Relaxed structures: R-3m PdCoO2(0001) on Pnma Ni2Si(001)

8 cells of PdCoO2(0001) on 3 of Ni2Si(001), with [10-10] along [100]; the film is strained by +0.7% and −1.6% in the plane and +0.4% along its normal. The learned potential PET-MAD placed the film on the substrate, for up to three pairs of terminations. DFT then relaxed up to 6 Å on each side of the interface, with the rest of the substrate held and the rest of the film rigid, and the same atoms of each slab alone.

The interface (16 Co, 48 Ni, 32 O, 16 Pd and 24 Si atoms), relaxed in r2SCAN+rVV10:
136
Lattice="0 4.9128 0 -11.094 0 0 0 0 38.4" pbc="T T F"
Ni -8.32 0.114 6.95
Ni -4.622 0.114 6.95
Ni -0.924 0.114 6.95
Ni -8.321 2.608 7.408
Ni -4.623 2.608 7.408
Ni -0.925 2.608 7.408
Si -10.17 1.34 7.724
Si -6.472 1.34 7.724
Si -2.774 1.34 7.724
Ni -10.169 4.005 8.268
Ni -6.471 4.005 8.268
Ni -2.774 4.005 8.268
Ni -8.321 0.775 9.203
Ni -4.623 0.775 9.203
Ni -0.925 0.775 9.203
Si -8.319 3.423 9.514
Si -4.622 3.423 9.514
Si -0.923 3.423 9.514
Ni -10.169 2.183 10.166
Ni -6.471 2.183 10.166
Ni -2.773 2.183 10.166
Ni -10.171 4.636 10.754
Ni -6.473 4.636 10.754
Ni -2.775 4.636 10.754
Si -8.32 0.968 11.432
Si -4.622 0.968 11.432
Si -0.924 0.968 11.432
Ni -8.321 3.257 11.795
Ni -4.623 3.257 11.795
Ni -0.925 3.257 11.795
Ni -10.169 1.616 12.626
Ni -6.471 1.616 12.626
Ni -2.773 1.616 12.626
Si -10.169 3.886 13.006
Si -6.471 3.886 13.006
Si -2.773 3.886 13.006
Ni -8.32 0.21 13.652
Ni -4.622 0.21 13.652
Ni -0.924 0.21 13.652
Ni -8.32 2.667 14.26
Ni -4.622 2.667 14.26
Ni -0.924 2.667 14.26
Si -10.182 1.421 14.907
Si -6.472 1.415 14.889
Si -2.761 1.421 14.907
Ni -10.193 4.069 15.288
Ni -6.472 4.069 15.265
Ni -2.75 4.069 15.288
Ni -8.324 0.836 16.108
Ni -4.619 0.836 16.108
Ni -0.925 0.835 16.168
Si -8.33 3.49 16.489
Si -4.614 3.49 16.49
Si -0.925 3.495 16.605
Ni -10.174 2.249 17.126
Ni -6.472 2.245 17.088
Ni -2.77 2.249 17.126
Ni -6.472 4.709 17.708
Ni -10.182 4.702 17.76
Ni -2.762 4.702 17.759
Si -8.308 0.992 18.38
Si -4.637 0.991 18.38
Si -0.925 1.04 18.496
Ni -8.267 3.273 18.761
Ni -4.679 3.273 18.762
Ni -0.925 3.306 18.967
Ni -6.473 1.633 19.53
Ni -10.082 1.661 19.561
Ni -2.863 1.661 19.56
Si -6.473 4.11 19.924
Si -9.992 4.099 19.961
Si -2.952 4.1 19.96
Pd -0.928 0.393 20.9
Pd -7.918 2.992 21.437
Pd -5.038 2.99 21.441
Pd -9.285 0.515 21.695
Pd -3.67 0.514 21.692
Pd -6.478 0.556 21.736
Pd -10.691 2.84 21.713
Pd -2.265 2.839 21.714
O -7.874 2.881 23.708
O -5.085 2.881 23.709
O -9.247 0.415 23.78
O -6.48 0.41 23.788
O -3.713 0.416 23.779
O -0.933 0.424 23.755
O -10.65 2.877 23.784
O -2.309 2.877 23.784
Co -0.933 2.036 24.733
Co -9.245 2.055 24.721
Co -6.48 2.057 24.702
Co -3.715 2.055 24.721
Co -10.65 4.513 24.727
Co -7.868 4.496 24.722
Co -5.092 4.496 24.722
Co -2.31 4.513 24.727
O -10.632 1.222 25.692
O -7.859 1.222 25.684
O -5.101 1.222 25.684
O -2.328 1.222 25.692
O -9.251 3.675 25.689
O -6.48 3.667 25.683
O -3.708 3.675 25.689
O -0.933 3.681 25.695
Pd -10.64 1.226 27.68
Pd -7.867 1.226 27.68
Pd -5.093 1.226 27.68
Pd -2.32 1.226 27.68
Pd -9.254 3.682 27.68
Pd -6.48 3.682 27.68
Pd -3.707 3.682 27.68
Pd -0.933 3.682 27.68
O -10.641 1.234 29.643
O -7.867 1.234 29.643
O -5.094 1.234 29.643
O -2.32 1.234 29.643
O -9.254 3.691 29.643
O -6.481 3.691 29.643
O -3.707 3.691 29.643
O -0.934 3.691 29.643
Co -9.255 0.406 30.635
Co -6.481 0.406 30.635
Co -3.708 0.406 30.635
Co -0.934 0.406 30.635
Co -10.642 2.862 30.635
Co -7.868 2.862 30.635
Co -5.094 2.862 30.635
Co -2.321 2.862 30.635
O -9.254 2.037 31.506
O -6.481 2.037 31.506
O -3.707 2.037 31.506
O -0.934 2.037 31.506
O -10.641 4.494 31.506
O -7.867 4.494 31.506
O -5.094 4.494 31.506
O -2.321 4.494 31.506

The strained slab of R-3m PdCoO2(0001) alone (16 Co, 32 O and 16 Pd atoms), relaxed in r2SCAN+rVV10:
64
Lattice="0 4.9128 0 -11.094 0 0 0 0 23.04" pbc="T T F"
Pd -9.252 0.416 6.612
Pd -6.479 0.416 6.612
Pd -3.705 0.416 6.612
Pd -0.932 0.416 6.612
Pd -10.639 2.872 6.612
Pd -7.866 2.872 6.612
Pd -5.092 2.872 6.612
Pd -2.319 2.872 6.612
O -9.255 0.424 8.662
O -6.482 0.424 8.662
O -3.708 0.424 8.662
O -0.935 0.424 8.662
O -10.642 2.88 8.662
O -7.868 2.88 8.662
O -5.095 2.88 8.662
O -2.321 2.88 8.662
Co -9.255 2.051 9.624
Co -6.482 2.051 9.623
Co -3.708 2.051 9.624
Co -0.935 2.051 9.624
Co -10.642 4.508 9.624
Co -7.869 4.508 9.624
Co -5.095 4.508 9.624
Co -2.322 4.508 9.624
O -10.642 1.222 10.592
O -7.869 1.222 10.592
O -5.095 1.222 10.592
O -2.321 1.222 10.592
O -9.255 3.679 10.592
O -6.482 3.679 10.592
O -3.708 3.679 10.592
O -0.935 3.679 10.592
Pd -10.643 1.226 12.592
Pd -7.87 1.226 12.592
Pd -5.096 1.226 12.592
Pd -2.323 1.226 12.592
Pd -9.257 3.682 12.592
Pd -6.483 3.682 12.592
Pd -3.71 3.682 12.592
Pd -0.936 3.682 12.592
O -10.644 1.234 14.555
O -7.87 1.234 14.555
O -5.097 1.234 14.555
O -2.323 1.234 14.555
O -9.257 3.69 14.555
O -6.484 3.69 14.555
O -3.71 3.69 14.555
O -0.937 3.69 14.555
Co -9.258 0.405 15.547
Co -6.484 0.405 15.547
Co -3.711 0.405 15.547
Co -0.937 0.405 15.547
Co -10.644 2.862 15.547
Co -7.871 2.862 15.547
Co -5.098 2.862 15.547
Co -2.324 2.862 15.547
O -9.257 2.037 16.417
O -6.484 2.037 16.417
O -3.71 2.037 16.417
O -0.937 2.037 16.417
O -10.644 4.493 16.417
O -7.87 4.493 16.417
O -5.097 4.493 16.417
O -2.324 4.493 16.417

The interface (16 Co, 48 Ni, 32 O, 16 Pd and 24 Si atoms), relaxed in r2SCAN+rVV10:
136
Lattice="0 4.9128 0 -11.094 0 0 0 0 38.4" pbc="T T F"
Ni -10.169 1.605 6.998
Ni -6.471 1.605 6.998
Ni -2.773 1.605 6.998
Si -10.169 3.96 7.207
Si -6.471 3.96 7.207
Si -2.773 3.96 7.207
Ni -8.322 0.251 7.936
Ni -4.624 0.251 7.936
Ni -0.926 0.251 7.936
Ni -8.321 2.745 8.3
Ni -4.623 2.745 8.3
Ni -0.925 2.745 8.3
Si -10.168 1.534 9.166
Si -6.47 1.534 9.166
Si -2.772 1.534 9.166
Ni -10.17 4.099 9.506
Ni -6.472 4.099 9.506
Ni -2.774 4.099 9.506
Ni -8.319 0.856 10.338
Ni -4.621 0.856 10.338
Ni -0.923 0.856 10.338
Si -8.319 3.449 10.669
Si -4.621 3.449 10.669
Si -0.923 3.449 10.669
Ni -10.169 2.253 11.391
Ni -6.471 2.253 11.391
Ni -2.773 2.253 11.391
Ni -10.169 4.702 11.953
Ni -6.471 4.702 11.953
Ni -2.773 4.702 11.953
Si -8.32 1.026 12.6
Si -4.622 1.026 12.6
Si -0.924 1.026 12.6
Ni -8.32 3.296 12.98
Ni -4.622 3.296 12.98
Ni -0.924 3.296 12.98
Ni -10.169 1.616 13.817
Ni -6.471 1.616 13.817
Ni -2.773 1.616 13.817
Si -10.169 3.886 14.197
Si -6.471 3.886 14.197
Si -2.773 3.886 14.197
Ni -8.325 0.219 14.847
Ni -4.623 0.216 14.84
Ni -0.922 0.219 14.847
Ni -8.328 2.658 15.42
Ni -4.625 2.654 15.41
Ni -0.925 2.657 15.418
Si -6.482 1.46 16.141
Si -2.771 1.46 16.143
Si -10.175 1.467 16.154
Ni -10.174 4.102 16.483
Ni -6.477 4.097 16.45
Ni -2.777 4.096 16.455
Ni -8.33 0.828 17.372
Ni -0.927 0.821 17.374
Ni -4.628 0.856 17.355
Si -8.327 3.42 17.58
Si -4.628 3.414 17.563
Si -0.929 3.416 17.576
Ni -10.179 2.191 18.442
Ni -6.483 2.166 18.424
Ni -2.773 2.167 18.43
Ni -6.468 4.657 18.843
Ni -2.802 4.661 18.857
Ni -10.172 4.68 18.972
Si -0.986 0.961 19.746
Ni -4.636 3.245 19.699
Ni -8.285 3.262 19.717
Ni -0.979 3.28 19.712
Si -4.64 0.829 19.754
Si -8.269 0.936 19.755
Pd -10.22 2.117 21.169
Pd -6.103 4.53 21.435
Pd -3.276 4.54 21.465
Pd -1.928 2.088 21.64
Pd -8.889 4.6 21.648
Pd -4.691 2 21.728
Pd -7.442 2.068 21.67
Pd -0.496 4.613 21.659
O -10.244 2.041 23.688
O -7.461 2.031 23.749
O -1.936 2.034 23.736
O -8.864 4.489 23.734
O -6.089 4.492 23.688
O -3.306 4.492 23.69
O -0.533 4.489 23.737
O -4.7 2.025 23.776
Co -8.868 1.212 24.684
Co -6.087 1.198 24.7
Co -3.31 1.199 24.697
Co -0.53 1.213 24.68
Co -10.245 3.651 24.682
Co -7.468 3.668 24.685
Co -4.699 3.671 24.68
Co -1.929 3.667 24.684
O -0.54 2.833 25.65
O -10.247 0.379 25.65
O -7.479 0.375 25.654
O -4.697 0.37 25.655
O -1.918 0.376 25.652
O -8.858 2.834 25.651
O -6.083 2.839 25.655
O -3.313 2.838 25.654
Pd -10.246 0.383 27.644
Pd -7.472 0.383 27.644
Pd -4.699 0.383 27.644
Pd -1.925 0.383 27.644
Pd -8.859 2.839 27.644
Pd -6.085 2.839 27.644
Pd -3.312 2.839 27.644
Pd -0.538 2.839 27.644
O -10.246 0.391 29.607
O -7.473 0.391 29.607
O -4.699 0.391 29.607
O -1.926 0.391 29.607
O -8.859 2.847 29.607
O -6.086 2.847 29.607
O -3.312 2.847 29.607
O -0.539 2.847 29.607
Co -10.247 2.019 30.599
Co -7.473 2.019 30.599
Co -4.7 2.019 30.599
Co -1.926 2.019 30.599
Co -8.86 4.475 30.599
Co -6.087 4.475 30.599
Co -3.313 4.475 30.599
Co -0.54 4.475 30.599
O -8.859 1.194 31.47
O -6.086 1.194 31.47
O -3.312 1.194 31.47
O -0.539 1.194 31.47
O -10.246 3.65 31.47
O -7.473 3.65 31.47
O -4.699 3.65 31.47
O -1.926 3.65 31.47

The interface (16 Co, 48 Ni, 32 O, 16 Pd and 24 Si atoms), relaxed in r2SCAN+rVV10:
136
Lattice="0 4.9128 0 -11.094 0 0 0 0 38.4" pbc="T T F"
Ni -10.171 4.707 6.879
Ni -6.473 4.707 6.879
Ni -2.775 4.707 6.879
Si -8.322 0.964 7.363
Si -4.623 0.964 7.363
Si -0.926 0.964 7.363
Ni -8.323 3.278 7.742
Ni -4.625 3.278 7.742
Ni -0.927 3.278 7.742
Ni -10.171 1.688 8.536
Ni -6.473 1.688 8.536
Ni -2.775 1.688 8.536
Si -10.17 3.917 8.962
Si -6.472 3.917 8.962
Si -2.774 3.917 8.962
Ni -8.323 0.258 9.651
Ni -4.625 0.258 9.651
Ni -0.927 0.258 9.651
Ni -8.322 2.707 10.203
Ni -4.624 2.707 10.203
Ni -0.926 2.707 10.203
Si -10.17 1.476 10.841
Si -6.472 1.476 10.841
Si -2.774 1.476 10.841
Ni -10.171 4.104 11.235
Ni -6.473 4.104 11.235
Ni -2.775 4.104 11.235
Ni -8.32 0.84 12.068
Ni -4.622 0.84 12.068
Ni -0.924 0.84 12.068
Si -8.32 3.483 12.448
Si -4.622 3.483 12.448
Si -0.924 3.483 12.448
Ni -10.169 2.246 13.095
Ni -6.471 2.246 13.095
Ni -2.773 2.246 13.095
Ni -10.169 4.702 13.703
Ni -6.471 4.702 13.703
Ni -2.773 4.702 13.703
Si -8.32 1.026 14.349
Si -4.622 1.026 14.349
Si -0.924 1.026 14.349
Ni -8.32 3.308 14.744
Ni -4.625 3.31 14.746
Ni -0.922 3.31 14.746
Ni -10.171 1.65 15.537
Ni -6.469 1.65 15.536
Ni -2.773 1.658 15.544
Si -10.173 3.893 16
Si -6.467 3.892 16
Si -2.773 3.896 15.992
Ni -8.32 0.241 16.569
Ni -4.616 0.26 16.581
Ni -0.93 0.26 16.581
Ni -8.319 2.706 17.236
Ni -4.621 2.727 17.258
Ni -0.924 2.728 17.257
Si -6.464 1.358 17.749
Si -10.175 1.359 17.75
Si -2.772 1.396 17.781
Ni -10.13 4.091 18.289
Ni -6.507 4.09 18.289
Ni -2.773 4.138 18.279
Ni -8.319 0.773 19.003
Ni -4.628 0.81 19.1
Ni -0.916 0.81 19.104
Si -0.864 3.548 19.589
Si -4.682 3.55 19.597
Ni -10.147 2.159 19.791
Ni -6.49 2.157 19.789
Ni -2.772 2.249 19.816
Si -8.316 3.618 19.869
Pd -8.309 0.788 21.519
Pd -5.456 0.69 21.604
Pd -0.067 0.689 21.607
Pd -2.759 0.655 21.689
Pd -4.144 3.118 21.756
Pd -1.379 3.116 21.753
Pd -9.667 3.269 21.821
Pd -6.95 3.271 21.82
O -2.76 0.742 23.814
O -11.075 0.763 23.8
O -8.307 0.782 23.794
O -5.538 0.764 23.799
O -4.154 3.22 23.845
O -1.366 3.22 23.844
O -9.693 3.243 23.87
O -6.921 3.243 23.87
Co -11.081 2.394 24.797
Co -8.307 2.4 24.801
Co -5.532 2.394 24.797
Co -2.76 2.388 24.792
Co -4.15 4.848 24.784
Co -1.369 4.848 24.783
Co -9.691 4.868 24.787
Co -6.922 4.869 24.786
O -9.693 1.571 25.757
O -6.921 1.571 25.757
O -4.147 1.56 25.753
O -1.372 1.56 25.753
O -11.079 4.029 25.76
O -8.306 4.038 25.763
O -5.535 4.029 25.76
O -2.76 4.018 25.756
Pd -9.694 1.574 27.75
Pd -6.92 1.574 27.75
Pd -4.147 1.574 27.75
Pd -1.373 1.574 27.75
Pd -11.081 4.031 27.75
Pd -8.307 4.031 27.75
Pd -5.534 4.031 27.75
Pd -2.76 4.031 27.75
O -9.694 1.583 29.712
O -6.921 1.583 29.712
O -4.147 1.583 29.712
O -1.374 1.583 29.712
O -11.081 4.039 29.712
O -8.308 4.039 29.712
O -5.534 4.039 29.712
O -2.761 4.039 29.712
Co -11.082 0.754 30.704
Co -8.308 0.754 30.704
Co -5.535 0.754 30.704
Co -2.761 0.754 30.704
Co -9.695 3.211 30.704
Co -6.921 3.211 30.704
Co -4.148 3.211 30.704
Co -1.375 3.211 30.704
O -11.081 2.386 31.575
O -8.308 2.386 31.575
O -5.534 2.386 31.575
O -2.761 2.386 31.575
O -9.694 4.842 31.575
O -6.921 4.842 31.575
O -4.147 4.842 31.575
O -1.374 4.842 31.575
